Relaxed structures from a DFT study of an O vacancy near the interface of amorphous SiO2 on amorphous InGaZnO4 (model 2)

They can include metastable forms and reference structures, such as a clean host or a free molecule. Learned potentials proposed many of the starting structures, and made any amorphous part.

A reaction's end (Ga20HIn20O149Si35Zn20, charge +1), relaxed in r2SCAN:
245
Lattice="11 0 0 0 11 0 0 0 26.7144" pbc="T T T"
In 10.995 9.028 0.039
O 6.981 1.448 0.143
In 8.402 5.786 0.07
O 3.529 9.045 0.147
Zn 9.016 1.147 0.207
O 7.239 3.952 0.519
Zn 10.72 3.504 0.591
O 6.715 6.91 0.733
Zn 5.884 0.164 0.948
O 6.794 9.481 0.899
O 9.739 10.535 0.973
Ga 2.545 10.512 1.083
Zn 2.668 7.557 1.225
O 9.739 7.794 1.264
Zn 2.35 2.555 1.691
O 3.961 6.235 1.685
O 4.223 0.051 1.78
O 9.538 2.397 1.776
O 1.44 9.172 1.801
O 1.012 4.081 1.994
O 1.613 0.849 2.125
O 9.074 5.323 2.069
In 8.499 9.21 2.238
Zn 10.724 6.537 2.303
Zn 10.557 0.717 2.412
In 7.886 3.436 2.55
In 5.725 6.666 2.575
O 1.49 6.828 2.941
O 3.496 3.306 2.983
In 2.841 5.238 3.173
O 6.593 2 3.335
Ga 4.55 10.267 3.448
O 7.466 7.645 3.45
O 8.94 10.789 3.529
O 6.748 5.072 3.633
Ga 1.622 8.591 3.614
O 3.527 8.757 3.701
In 0.053 3.602 3.765
Ga 8.494 5.986 3.799
O 6.345 10.178 3.763
Zn 4.816 2.394 4.004
Zn 1.911 0.819 4.184
O 0.17 1.637 4.24
Ga 7.36 0.652 4.367
O 9.133 4.057 4.358
O 4.44 6.263 4.414
O 10.07 6.748 4.373
O 3.829 0.633 4.464
O 0.912 10.017 4.598
Zn 10.094 0.125 5.13
O 1.541 4.633 5.068
Zn 6.86 8.684 5.11
Ga 5.731 5.154 5.314
Ga 3.712 7.723 5.439
O 1.785 7.794 5.54
O 8.591 1.312 5.614
O 4.572 3.644 5.596
In 0.267 6.328 6.033
O 4.995 9.026 5.984
Ga 2.765 3.606 6.123
O 6.655 6.767 6.135
O 6.118 0.977 6.223
O 8.253 9.561 6.156
In 8.98 3.219 6.341
O 2.404 1.784 6.355
O 7.036 4.248 6.402
Ga 1.091 9.506 6.435
In 4.235 0.12 6.497
O 10.975 10.982 6.923
O 9.55 5.31 6.99
O 3.95 6.671 7.023
Zn 6.097 2.705 7.212
Zn 7.784 0.358 7.251
O 10.854 3.003 7.295
Ga 7.757 5.821 7.291
O 2.66 9.907 7.293
Ga 0.875 1.491 7.427
Zn 5.54 7.736 7.478
O 10.88 8.359 7.45
Ga 9.058 8.857 7.604
O 2.77 4.112 7.886
O 7.994 2.233 8.085
O 1.034 6.117 8.169
Ga 2.939 5.934 8.338
O 8.385 7.345 8.418
Zn 10.869 4.533 8.461
O 4.398 0.617 8.601
O 8.341 10.11 8.824
Zn 3.293 2.498 8.871
O 5.367 3.074 8.963
O 7.035 5.372 9.013
O 1.571 1.542 9.145
Ga 0.719 7.881 9.134
O 5.448 8.679 9.074
In 3.602 9.697 9.157
O 2.573 7.784 9.53
Ga 8.56 2.696 9.747
O 4.081 5.738 9.825
Ga 8.602 6.067 9.835
O 9.436 4.386 9.888
Ga 5.58 4.648 9.886
Zn 9.781 10.623 10.047
O 0.368 9.5 10.106
O 9.912 1.537 10.2
O 10.486 6.942 10.325
In 7.041 8.959 10.321
In 5.306 1.366 10.379
Ga 0.608 2.104 10.596
H 0.004 6.212 10.706
O 3.704 2.635 10.855
O 7.328 2.158 11.073
O 0.998 3.873 11.086
Ga 3.699 7.071 11.147
O 3.472 10.551 11.054
O 7.988 7.112 11.229
O 6.079 10.634 11.298
O 8.704 9.739 11.582
Ga 2.783 3.892 11.706
O 5.967 4.757 11.695
In 1.554 10.114 11.709
O 5.326 7.86 11.873
O 0.865 1.085 12.109
O 3.083 5.655 12.28
In 9.651 8.002 12.349
O 2.667 8.225 12.274
In 7.586 0.418 12.467
Zn 6.941 3.392 12.64
Zn 0.085 4.911 12.591
In 6.699 6.395 12.784
In 4.383 9.637 12.751
Zn 1.369 6.979 13.119
O 0.302 8.989 13.33
O 6.191 1.868 13.509
O 2.575 3.421 13.482
O 8.094 4.705 13.554
O 10.408 3.506 13.777
O 2.411 10.478 13.776
O 8.976 0.761 13.854
In 0.995 2.027 13.924
O 8.26 7.469 13.894
O 5.613 10.494 14.157
In 3.463 5.085 14.313
O 5.302 6.199 14.411
Si 1.132 9.834 14.497
Si 9.143 4.093 14.656
Si 5.614 1 14.764
O 0.152 0.05 14.98
O 2.129 6.514 15.067
Si 9.508 10.995 15.14
O 4.154 1.528 15.242
O 8.961 9.493 15.275
Si 8.18 8.1 15.397
O 8.291 3.022 15.502
O 4.022 8.211 15.589
Si 5.306 7.225 15.7
O 6.597 8.16 15.743
O 1.646 2.432 15.772
O 9.787 5.1 15.771
O 1.443 8.926 15.779
O 6.594 1.126 16.063
Si 2.517 7.759 16.057
Si 3.176 2.405 16.169
O 3.884 3.984 16.172
O 9.179 0.762 16.512
Si 7.971 1.831 16.543
O 8.833 7.295 16.614
O 5.12 6.216 16.952
Si 9.366 5.868 17.143
Si 4.662 4.746 17.447
O 2.568 7.504 17.633
O 3.2 1.958 17.704
O 5.918 3.874 17.877
O 8.221 5.057 17.939
O 7.963 2.395 18.049
O 10.552 6.169 18.192
O 0.763 0.794 18.414
Si 7.393 3.815 18.553
O 3.635 4.856 18.656
Si 2.032 1.78 18.809
Si 2.584 7.928 19.202
O 1.414 3.201 19.266
O 9.871 9.784 19.256
O 2.994 9.468 19.442
Si 10.862 0.059 19.566
Si 10.863 6.558 19.746
O 1.135 7.545 19.777
O 2.895 1.088 19.994
O 3.653 7.058 20.024
O 7.369 3.849 20.156
Si 3.804 5.467 20.16
O 9.934 1.148 20.35
O 0.142 5.159 20.531
O 9.694 7.439 20.456
Si 2.561 10.603 20.531
Si 9.293 9.004 20.608
O 0.964 10.503 20.628
Si 1.274 3.999 20.672
O 5.274 5.253 20.712
O 2.671 4.745 21.044
O 7.7 9.066 20.96
Si 6.488 4.449 21.382
Si 9.393 0.607 21.792
O 1 2.865 21.789
O 9.823 9.996 21.836
O 7.77 0.556 21.888
O 3.191 10.459 21.98
O 5.841 3.254 22.247
Si 7.241 10.029 22.217
O 7.342 5.474 22.253
O 5.652 9.886 22.316
O 10.037 1.533 22.943
Si 4.398 10.608 23.021
Si 0.465 2.269 23.183
O 4.858 1.108 23.385
O 9.621 4.994 23.398
O 8.809 7.413 23.357
Si 8.261 5.886 23.514
Si 5.29 2.636 23.612
O 7.844 9.748 23.706
O 1.386 1.216 24.022
O 3.938 3.372 24.182
O 0.479 3.485 24.232
O 0.94 6.014 24.277
Si 8.87 8.676 24.37
O 3.887 9.917 24.379
Si 10.78 4.9 24.494
O 6.449 2.828 24.743
O 3.217 7.347 24.807
O 10.312 9.177 24.82
O 7.551 5.641 24.915
Si 2.053 6.376 25.392
O 5.584 8.323 25.442
Si 4.002 8.657 25.369
Si 1.205 1.26 25.646
Si 3.456 3.527 25.715
O 8.164 8.193 25.782
O 2.744 4.961 25.924
O 10.235 4.913 26.044
O 10.784 1.822 26.186
O 1.534 10.799 26.248
O 2.376 2.36 26.253
Si 6.363 2.909 26.362
Si 6.74 8.254 26.535
O 1.3 7.149 26.598
O 4.755 3.178 26.668

A reaction's end (Ga20HIn20O149Si35Zn20, charge +1), relaxed in r2SCAN:
245
Lattice="11 0 0 0 11 0 0 0 26.7144" pbc="T T T"
In 8.395 5.826 0.122
In 10.992 9.003 0.054
O 3.477 9.053 0.084
Zn 9.028 1.136 0.237
O 6.992 1.463 0.158
Zn 10.714 3.509 0.622
O 7.229 3.964 0.564
O 6.639 6.916 0.737
O 6.765 9.484 0.918
Zn 5.887 0.189 0.958
O 9.738 10.509 0.993
Ga 2.539 10.486 1.095
Zn 2.682 7.538 1.218
O 9.717 7.755 1.266
Zn 2.357 2.508 1.726
O 3.943 6.212 1.729
O 9.555 2.378 1.819
O 1.47 9.126 1.83
O 4.234 10.995 1.79
O 1.025 4.031 2.03
O 9.076 5.301 2.107
O 1.628 0.804 2.168
In 8.473 9.184 2.239
Zn 10.567 0.671 2.446
Zn 10.705 6.541 2.363
In 7.886 3.405 2.574
In 5.713 6.626 2.614
O 3.519 3.265 3.004
O 1.479 6.786 2.978
In 2.821 5.188 3.197
O 6.615 1.943 3.357
Ga 4.582 10.2 3.446
O 7.471 7.595 3.454
O 8.952 10.742 3.543
Ga 1.69 8.534 3.647
O 6.751 5.024 3.661
O 3.591 8.675 3.731
In 0.043 3.519 3.781
Ga 8.495 5.943 3.842
O 6.372 10.125 3.803
Zn 4.828 2.324 4.016
Zn 1.931 0.758 4.256
O 0.164 1.555 4.27
Ga 7.384 0.607 4.407
O 9.14 4.018 4.4
O 10.064 6.71 4.433
O 3.877 0.552 4.491
O 4.44 6.173 4.478
O 0.969 9.933 4.652
O 1.55 4.557 5.084
Zn 6.913 8.624 5.13
Zn 10.096 0.001 5.153
Ga 5.753 5.068 5.348
Ga 3.76 7.619 5.522
O 8.631 1.264 5.647
O 4.6 3.55 5.622
O 1.859 7.7 5.587
O 5.049 8.922 6.029
Ga 2.781 3.505 6.107
In 0.296 6.269 6.068
O 6.703 6.701 6.135
O 8.331 9.509 6.132
O 6.17 0.909 6.265
O 2.371 1.69 6.284
In 9.005 3.173 6.383
O 7.052 4.188 6.453
Ga 1.141 9.404 6.493
In 4.313 10.987 6.505
O 10.982 10.866 6.942
O 9.593 5.253 7.068
O 4.044 6.571 7.159
Zn 7.852 0.327 7.285
Zn 6.13 2.634 7.272
O 10.869 2.943 7.346
Ga 7.806 5.783 7.31
O 2.725 9.804 7.329
Ga 0.862 1.41 7.386
Zn 5.64 7.678 7.531
O 10.933 8.226 7.464
Ga 9.141 8.816 7.587
O 2.832 3.947 7.887
O 8.043 2.209 8.147
O 1.123 6.009 8.171
Ga 2.983 5.748 8.382
O 8.372 7.354 8.408
Zn 10.911 4.471 8.537
O 4.471 0.519 8.61
Zn 3.333 2.284 8.828
O 8.44 10.098 8.801
O 5.382 3.001 9.038
O 7.134 5.336 9.034
O 1.596 1.378 9.069
O 5.524 8.648 9.111
Ga 0.707 7.678 9.232
In 3.644 9.602 9.203
O 2.635 7.66 9.657
Ga 8.634 2.638 9.82
Ga 5.704 4.6 9.877
Ga 8.719 6.112 9.867
O 9.502 4.33 10.046
O 3.934 5.371 10.037
O 0.482 9.41 10.021
Zn 9.915 10.56 10.018
O 10.002 1.485 10.27
O 10.512 6.731 10.332
In 7.182 8.947 10.289
In 5.36 1.257 10.423
Ga 0.737 2.068 10.533
O 3.574 2.33 10.88
O 1.224 3.855 10.866
O 7.355 2.113 11.094
O 3.543 10.485 11.105
O 7.975 7.133 11.234
Ga 3.093 4.119 11.327
Ga 3.513 7.11 11.29
O 6.185 10.544 11.388
Zn 0.004 5.192 11.615
O 8.846 9.704 11.552
O 6.032 4.768 11.657
In 1.551 10.065 11.683
O 5.198 7.738 11.908
O 1.124 1.114 12.029
O 2.595 5.769 12.275
In 7.79 0.41 12.418
In 9.758 7.933 12.429
O 2.642 8.34 12.478
Zn 6.78 3.366 12.705
In 6.704 6.409 12.798
In 4.48 9.567 12.796
O 3.84 3.583 13
In 2.708 1.805 13.145
Zn 1.201 7.12 13.246
O 0.319 9.411 13.325
O 6.219 1.733 13.463
O 7.942 4.733 13.595
O 10.365 3.875 13.657
O 9.046 0.824 13.887
O 8.21 7.519 13.92
O 2.512 10.775 13.867
H 0.165 3.555 14.119
In 3.401 5.16 14.214
O 5.479 10.469 14.332
O 5.276 6.251 14.427
Si 1.167 10.124 14.541
Si 9.074 4.234 14.644
Si 5.61 1.004 14.785
O 1.962 3.055 14.782
O 4.123 1.666 15.129
O 2.075 6.557 15.057
Si 9.566 0.068 15.191
O 8.965 9.562 15.242
O 0.186 0.172 15.257
Si 8.168 8.187 15.407
O 8.36 3.047 15.467
O 4.018 8.224 15.617
Si 5.311 7.261 15.724
O 1.527 9.037 15.678
O 9.702 5.196 15.803
O 6.586 8.217 15.78
Si 3.072 2.678 15.88
Si 2.496 7.818 16.03
O 6.512 1.292 16.101
O 3.899 4.111 16.161
Si 7.953 1.912 16.54
O 9.059 0.758 16.557
O 8.832 7.413 16.651
O 5.149 6.283 17.01
O 2.521 2.086 17.23
Si 9.297 5.967 17.178
Si 4.659 4.816 17.46
O 2.471 7.543 17.612
O 5.877 3.9 17.905
O 7.981 2.515 18.034
O 8.122 5.184 17.965
O 10.49 6.186 18.239
O 0.465 0.854 18.355
Si 1.748 1.835 18.612
Si 7.358 3.896 18.569
O 3.598 4.855 18.649
O 1.251 3.234 19.242
Si 2.518 7.934 19.19
O 9.793 9.776 19.313
O 2.94 9.469 19.439
Si 10.72 0.097 19.585
O 2.833 1.107 19.574
Si 10.81 6.569 19.791
O 1.082 7.557 19.803
O 3.591 7.05 19.999
O 7.328 3.902 20.175
Si 3.744 5.46 20.159
O 9.796 1.158 20.403
Si 2.532 10.728 20.38
O 9.65 7.44 20.522
O 0.077 5.172 20.584
O 0.938 10.653 20.578
Si 1.192 3.992 20.675
Si 9.244 9.001 20.671
O 5.197 5.243 20.759
O 2.604 4.719 21.018
O 7.655 9.058 21.022
Si 6.428 4.448 21.412
O 0.954 2.837 21.784
O 3.235 10.79 21.813
Si 9.327 0.603 21.859
O 9.8 10.002 21.881
O 7.708 0.544 21.976
O 5.808 3.215 22.255
O 7.265 5.458 22.32
O 5.582 9.874 22.313
Si 7.173 10.014 22.27
O 9.999 1.528 22.993
Si 4.337 10.652 22.972
Si 0.436 2.259 23.198
O 9.574 4.977 23.433
O 8.764 7.395 23.392
O 4.888 1.073 23.509
Si 5.292 2.623 23.649
Si 8.214 5.869 23.561
O 7.781 9.72 23.751
O 1.363 1.21 24.04
O 3.93 3.356 24.204
O 0.46 3.483 24.236
O 3.725 9.838 24.222
O 0.909 6.002 24.295
Si 8.824 8.657 24.405
Si 10.746 4.888 24.516
O 6.456 2.863 24.765
O 3.218 7.294 24.806
O 10.268 9.158 24.849
O 7.527 5.638 24.976
Si 3.948 8.662 25.305
Si 2.038 6.349 25.4
O 5.549 8.409 25.421
Si 1.187 1.253 25.666
Si 3.446 3.507 25.736
O 8.118 8.18 25.818
O 2.718 4.934 25.943
O 10.213 4.904 26.071
O 10.772 1.828 26.207
O 2.374 2.332 26.273
O 1.496 10.791 26.277
Si 6.367 2.928 26.386
Si 6.678 8.265 26.544
O 1.298 7.137 26.606
O 4.752 3.169 26.687

A reaction's end (Ga20HIn20O149Si35Zn20, charge +1), relaxed in r2SCAN:
245
Lattice="11 0 0 0 11 0 0 0 26.7144" pbc="T T T"
In 8.4 5.772 0.082
In -0.001 9.018 0.064
Zn 9.036 1.143 0.231
O 6.997 1.435 0.153
O 3.525 9.042 0.151
O 7.26 3.934 0.53
Zn 10.736 3.503 0.603
O 6.712 6.893 0.747
O 6.795 9.466 0.915
Zn 5.896 0.158 0.966
O 9.748 10.529 0.997
Ga 2.549 10.505 1.103
Zn 2.669 7.552 1.237
O 9.741 7.791 1.297
Zn 2.367 2.536 1.709
O 3.957 6.234 1.708
O 4.235 0.027 1.797
O 9.561 2.398 1.805
O 1.447 9.16 1.819
O 1.029 4.064 2.011
O 9.078 5.314 2.097
O 1.627 0.836 2.159
Zn 10.71 6.53 2.345
In 8.491 9.204 2.259
Zn 10.566 0.7 2.445
In 7.895 3.422 2.573
In 5.727 6.646 2.596
O 3.515 3.303 2.992
O 1.478 6.815 2.965
In 2.832 5.226 3.187
O 6.604 1.985 3.357
O 7.468 7.625 3.47
Ga 4.558 10.239 3.463
O 8.931 10.787 3.542
O 6.752 5.053 3.65
Ga 1.611 8.572 3.639
O 3.514 8.741 3.737
In 0.046 3.56 3.763
Ga 8.495 5.967 3.834
O 6.353 10.161 3.784
Zn 4.821 2.375 4.013
Zn 1.911 0.79 4.241
O 0.161 1.601 4.272
Ga 7.361 0.645 4.409
O 9.145 4.038 4.397
O 4.438 6.238 4.437
O 10.057 6.724 4.447
O 3.846 0.612 4.479
O 0.906 9.979 4.64
O 1.527 4.603 5.085
Zn 6.886 8.664 5.133
Zn 10.078 0.047 5.154
Ga 5.74 5.129 5.333
Ga 3.703 7.698 5.458
O 4.579 3.617 5.618
O 1.765 7.747 5.583
O 8.617 1.297 5.654
O 5.014 8.992 5.986
Ga 2.763 3.577 6.118
In 0.257 6.269 6.104
O 8.316 9.537 6.137
O 6.152 0.956 6.225
O 6.653 6.73 6.166
O 2.377 1.76 6.321
In 9.021 3.197 6.393
O 7.059 4.225 6.404
In 4.28 0.071 6.494
Ga 1.085 9.429 6.49
O 10.957 10.912 6.948
O 3.931 6.66 7.048
O 9.583 5.238 7.103
Zn 6.112 2.695 7.217
Zn 7.809 0.358 7.278
Ga 7.78 5.787 7.316
O 2.676 9.894 7.272
Ga 0.876 1.421 7.411
O 10.86 2.94 7.425
Zn 5.537 7.714 7.49
O 10.901 8.324 7.588
Ga 9.08 8.848 7.619
O 2.757 4.073 7.886
O 7.996 2.244 8.133
O 1.03 6.057 8.248
Ga 2.928 5.897 8.348
O 8.383 7.328 8.376
O 4.424 0.627 8.58
Zn 10.963 4.444 8.623
Zn 3.29 2.446 8.829
O 8.297 10.1 8.811
O 5.37 3.118 8.954
O 1.632 1.333 9.104
O 7.163 5.286 9.056
O 5.375 8.69 9.061
In 3.542 9.722 9.157
Ga 0.603 7.71 9.327
O 2.491 7.814 9.606
Ga 8.559 2.692 9.802
O 4.104 5.774 9.81
Ga 5.619 4.692 9.874
Ga 8.691 6.141 9.855
Zn 9.675 10.656 10.082
O 9.943 1.534 10.157
O 9.452 4.36 10.151
In 6.929 9.016 10.334
In 5.32 1.43 10.351
O 0.107 9.329 10.401
Ga 0.683 1.979 10.516
O 10.429 6.79 10.519
O 3.662 2.618 10.805
O 1.048 3.799 10.817
O 3.391 10.547 11.043
O 7.314 2.17 11.105
Ga 3.665 7.106 11.133
O 7.901 7.22 11.144
O 5.969 10.693 11.31
Ga 2.757 3.913 11.626
O 8.549 9.859 11.582
O 5.924 4.809 11.696
In 1.522 10.08 11.742
Zn 10.643 4.757 11.83
O 5.296 7.91 11.869
O 0.865 1.075 12.097
In 9.682 8.171 12.09
O 2.97 5.679 12.229
O 2.68 8.239 12.318
In 7.457 0.437 12.558
Zn 6.924 3.455 12.627
In 6.73 6.463 12.737
In 4.356 9.688 12.754
H 0.085 6.112 12.888
Zn 1.458 6.999 13.197
O 2.62 3.39 13.394
O 0.293 8.9 13.379
O 6.123 1.982 13.528
O 8.114 4.786 13.467
O 10.387 3.577 13.551
O 8.988 0.804 13.799
O 8.387 7.527 13.751
O 2.405 10.455 13.775
In 0.945 2.127 13.852
O 5.662 10.581 14.119
In 3.481 5.047 14.244
O 5.299 6.167 14.339
Si 9.191 4.146 14.532
Si 1.125 9.811 14.502
Si 5.592 1.077 14.773
O 0.149 0.041 14.943
Si 9.507 0.035 15.09
O 2.186 6.5 15.066
O 8.905 9.561 15.238
O 4.108 1.506 15.252
Si 8.25 8.105 15.267
O 8.332 3.066 15.377
O 4.073 8.213 15.547
Si 5.335 7.192 15.626
O 6.657 8.079 15.6
O 1.608 2.495 15.706
O 9.848 5.09 15.698
O 1.483 8.92 15.787
O 6.596 1.233 16.048
Si 2.573 7.761 16.044
Si 3.127 2.421 16.141
O 3.874 3.979 16.143
O 9.191 0.824 16.453
Si 8.007 1.918 16.469
O 8.934 7.317 16.481
O 5.136 6.203 16.891
Si 9.399 5.884 17.054
Si 4.66 4.747 17.412
O 2.642 7.51 17.619
O 3.135 1.965 17.67
O 8.191 5.139 17.833
O 5.918 3.884 17.856
O 8.033 2.498 17.97
O 10.551 6.154 18.152
O 0.737 0.783 18.408
Si 7.411 3.886 18.496
O 3.64 4.869 18.628
Si 2 1.773 18.799
Si 2.603 7.923 19.19
O 1.385 3.191 19.263
O 9.858 9.776 19.259
O 3.011 9.461 19.447
Si 10.853 0.045 19.569
Si 10.865 6.553 19.705
O 1.135 7.544 19.717
O 2.885 1.085 19.97
O 3.648 7.046 20.035
O 7.401 3.916 20.104
Si 3.806 5.453 20.145
O 9.934 1.134 20.364
O 9.701 7.427 20.432
O 0.146 5.165 20.508
Si 2.566 10.602 20.525
Si 9.293 8.988 20.61
O 0.969 10.489 20.619
Si 1.264 3.994 20.666
O 5.272 5.231 20.703
O 2.674 4.722 21.022
O 7.703 9.042 20.975
Si 6.512 4.455 21.358
Si 9.4 0.587 21.805
O 0.987 2.873 21.795
O 9.831 9.975 21.84
O 7.777 0.534 21.902
O 3.2 10.48 21.976
O 5.895 3.245 22.234
O 7.35 5.481 22.248
Si 7.245 10.008 22.23
O 5.654 9.869 22.322
O 10.045 1.513 22.955
Si 4.407 10.61 23.02
Si 0.467 2.264 23.191
O 4.884 1.108 23.373
O 9.621 4.979 23.407
O 8.823 7.4 23.374
Si 8.264 5.876 23.52
Si 5.327 2.634 23.601
O 7.846 9.728 23.72
O 1.395 1.214 24.031
O 3.974 3.371 24.177
O 0.479 3.477 24.245
O 0.941 6.006 24.287
Si 8.874 8.661 24.39
O 3.896 9.921 24.38
Si 10.78 4.892 24.504
O 6.478 2.814 24.744
O 3.213 7.353 24.806
O 10.312 9.168 24.846
O 7.552 5.629 24.92
Si 2.061 6.371 25.396
Si 4.002 8.66 25.373
O 5.583 8.316 25.457
Si 1.22 1.26 25.657
Si 3.48 3.522 25.708
O 8.164 8.174 25.799
O 2.767 4.957 25.914
O 10.236 4.907 26.056
O 10.799 1.822 26.204
O 2.397 2.358 26.253
O 1.543 10.801 26.266
Si 6.384 2.896 26.364
O 1.307 7.136 26.608
Si 6.739 8.239 26.55
O 4.777 3.172 26.664

A reaction's end (Ga20HIn20O149Si35Zn20, charge +1), relaxed in r2SCAN:
245
Lattice="11 0 0 0 11 0 0 0 26.7144" pbc="T T T"
In 8.395 5.785 0.064
In 0 9.046 0.053
Zn 9.016 1.171 0.221
O 6.978 1.458 0.172
O 3.541 9.072 0.154
O 7.237 3.96 0.525
Zn 10.729 3.523 0.597
O 6.708 6.911 0.724
O 6.805 9.487 0.895
Zn 5.883 0.161 0.962
O 9.744 10.559 0.975
Ga 2.544 10.536 1.097
Zn 2.673 7.588 1.239
O 9.743 7.826 1.288
Zn 2.348 2.562 1.722
O 3.954 6.25 1.686
O 4.221 0.075 1.792
O 9.546 2.425 1.786
O 1.445 9.193 1.809
O 1.016 4.098 2.007
O 9.074 5.344 2.071
O 1.613 0.86 2.154
In 8.5 9.241 2.244
Zn 10.718 6.558 2.316
Zn 10.563 0.738 2.426
In 7.891 3.457 2.561
In 5.718 6.683 2.568
O 3.486 3.322 3.015
O 1.481 6.849 2.95
In 2.825 5.256 3.171
O 6.599 2.031 3.357
O 7.46 7.664 3.435
Ga 4.55 10.28 3.458
O 8.938 10.838 3.517
O 6.746 5.093 3.623
Ga 1.622 8.61 3.625
O 3.53 8.766 3.695
O 6.351 10.21 3.749
In 0.049 3.612 3.772
Ga 8.489 6.013 3.798
Zn 4.816 2.402 4.013
Zn 1.909 0.842 4.233
O 0.156 1.65 4.26
Ga 7.369 0.679 4.378
O 9.139 4.093 4.378
O 4.426 6.269 4.415
O 10.055 6.771 4.401
O 3.842 0.642 4.484
O 0.917 10.03 4.617
Zn 10.076 0.11 5.137
O 1.529 4.654 5.077
Zn 6.865 8.705 5.09
Ga 5.729 5.171 5.299
Ga 3.71 7.729 5.439
O 1.792 7.801 5.544
O 8.602 1.359 5.629
O 4.582 3.654 5.612
O 5.002 9.041 5.956
Ga 2.761 3.621 6.109
In 0.256 6.351 6.06
O 6.638 6.789 6.109
O 8.298 9.604 6.054
O 6.13 1.004 6.236
O 2.369 1.803 6.306
In 8.998 3.266 6.368
O 7.046 4.285 6.381
In 4.262 0.106 6.508
Ga 1.099 9.499 6.456
O 10.962 10.97 6.928
O 3.947 6.694 7.041
O 9.552 5.34 7.078
Zn 6.088 2.759 7.18
Zn 7.802 0.452 7.251
Ga 7.747 5.859 7.274
O 2.674 9.911 7.301
Ga 0.863 1.492 7.4
O 10.855 3.022 7.351
O 10.869 8.328 7.421
Zn 5.537 7.769 7.465
Ga 9.076 8.908 7.515
O 2.786 4.112 7.877
O 8 2.333 8.123
O 1.048 6.118 8.186
Ga 2.949 5.928 8.347
O 8.281 7.46 8.342
Zn 10.917 4.535 8.538
O 4.391 0.664 8.599
O 8.361 10.198 8.718
Zn 3.288 2.488 8.842
O 5.406 3.15 8.944
O 7.102 5.383 9.014
O 5.406 8.752 9.03
O 1.602 1.462 9.094
Ga 0.614 7.811 9.187
In 3.558 9.753 9.198
O 2.505 7.805 9.591
Ga 8.579 2.778 9.793
Ga 8.624 6.225 9.791
Ga 5.606 4.718 9.873
O 4.078 5.771 9.86
O 0.317 9.513 10.015
Zn 9.78 10.681 9.983
O 9.926 1.585 10.139
O 9.46 4.476 10.072
In 7.062 9.121 10.153
In 5.38 1.471 10.32
O 10.359 6.954 10.333
Ga 0.643 2.071 10.522
O 3.732 2.663 10.798
O 1.064 3.885 10.796
O 7.375 2.237 11.138
O 7.81 7.26 11.133
O 3.362 10.51 11.11
Ga 3.477 7.13 11.151
O 6.079 10.727 11.176
O 8.686 9.798 11.497
Ga 2.753 3.895 11.631
Zn 10.863 5.259 11.569
O 6.056 4.81 11.7
In 1.412 10.075 11.678
O 5.045 7.985 11.859
O 0.873 1.079 12.03
In 9.624 8.005 12.204
O 2.951 5.656 12.265
O 2.449 8.217 12.388
In 7.532 0.403 12.466
In 6.416 6.643 12.586
Zn 6.959 3.454 12.695
In 4.142 9.667 12.869
Zn 1.235 6.785 13.1
O 0.108 9.156 13.245
O 2.694 3.304 13.374
O 6.248 1.931 13.578
O 10.458 3.064 13.848
O 8.219 7.164 13.8
O 2.235 10.592 13.848
In 1.162 1.887 13.902
O 8.287 4.474 13.896
H 8.403 5.452 13.864
O 8.668 0.356 14.082
O 5.561 10.534 14.057
In 3.424 4.972 14.285
O 5.263 6.124 14.326
Si 0.966 9.816 14.485
Si 5.601 1.004 14.753
Si 9.446 3.694 14.881
O 2.091 6.373 15.05
O 4.121 1.487 15.202
O -0.001 10.942 15.151
Si 8.149 7.779 15.338
Si 9.382 10.661 15.302
O 3.968 8.152 15.446
O 9.108 9.058 15.378
Si 5.263 7.177 15.596
O 6.571 8.101 15.576
O 1.354 8.771 15.634
O 8.505 2.722 15.746
O 1.704 2.484 15.752
O 10.085 4.784 15.915
Si 2.472 7.673 15.963
O 6.484 1.069 16.112
Si 3.216 2.385 16.18
O 3.982 3.931 16.158
O 8.546 6.739 16.483
O 8.933 0.3 16.712
Si 7.914 1.55 16.689
O 5.104 6.219 16.882
Si 9.467 5.601 17.183
Si 4.764 4.725 17.407
O 2.571 7.52 17.551
O 3.237 1.918 17.707
O 6.095 3.954 17.794
O 8.57 4.66 18.121
O 10.55 6.301 18.147
O 7.811 2.105 18.198
O 0.782 0.795 18.41
Si 7.455 3.617 18.623
O 3.757 4.782 18.636
Si 2.06 1.769 18.809
Si 2.619 7.932 19.124
O 1.454 3.199 19.252
O 9.883 9.787 19.268
O 3.028 9.471 19.386
Si 10.886 0.053 19.564
Si 10.894 6.595 19.719
O 1.187 7.551 19.742
O 3.713 7.052 19.898
O 2.909 1.078 20.004
Si 3.86 5.469 20.113
O 7.306 3.717 20.212
O 9.98 1.155 20.356
O 0.164 5.17 20.46
O 9.749 7.459 20.483
Si 2.59 10.577 20.506
Si 1.304 4.022 20.643
Si 9.325 9.018 20.633
O 0.994 10.47 20.604
O 5.311 5.291 20.723
O 2.696 4.788 20.991
O 7.733 9.076 20.988
Si 6.476 4.429 21.406
Si 9.43 0.626 21.8
O 1.034 2.917 21.791
O 7.808 0.573 21.902
O 9.861 10.016 21.853
O 3.223 10.406 21.951
O 7.383 5.44 22.239
Si 7.274 10.048 22.238
O 5.775 3.286 22.288
O 5.685 9.91 22.338
O 10.074 1.568 22.937
Si 4.402 10.603 23.016
Si 0.501 2.305 23.183
O 4.814 1.117 23.379
O 9.653 5.008 23.397
O 8.803 7.414 23.354
Si 8.279 5.879 23.507
Si 5.247 2.637 23.643
O 7.876 9.763 23.726
O 1.408 1.243 24.032
O 3.903 3.374 24.222
O 0.512 3.511 24.245
O 0.956 6.039 24.292
Si 8.886 8.669 24.378
O 3.881 9.916 24.371
Si 10.8 4.92 24.503
O 6.415 2.81 24.766
O 3.234 7.351 24.832
O 10.331 9.155 24.828
O 7.562 5.623 24.902
Si 2.06 6.394 25.417
O 5.596 8.347 25.44
Si 4.01 8.672 25.378
Si 1.203 1.28 25.656
Si 3.442 3.542 25.756
O 8.175 8.177 25.786
O 10.243 4.931 26.049
O 2.736 4.977 25.962
O 10.777 1.843 26.184
O 2.364 2.375 26.289
O 1.532 10.82 26.261
Si 6.35 2.912 26.385
Si 6.749 8.26 26.534
O 1.303 7.173 26.615
O 4.747 3.193 26.703
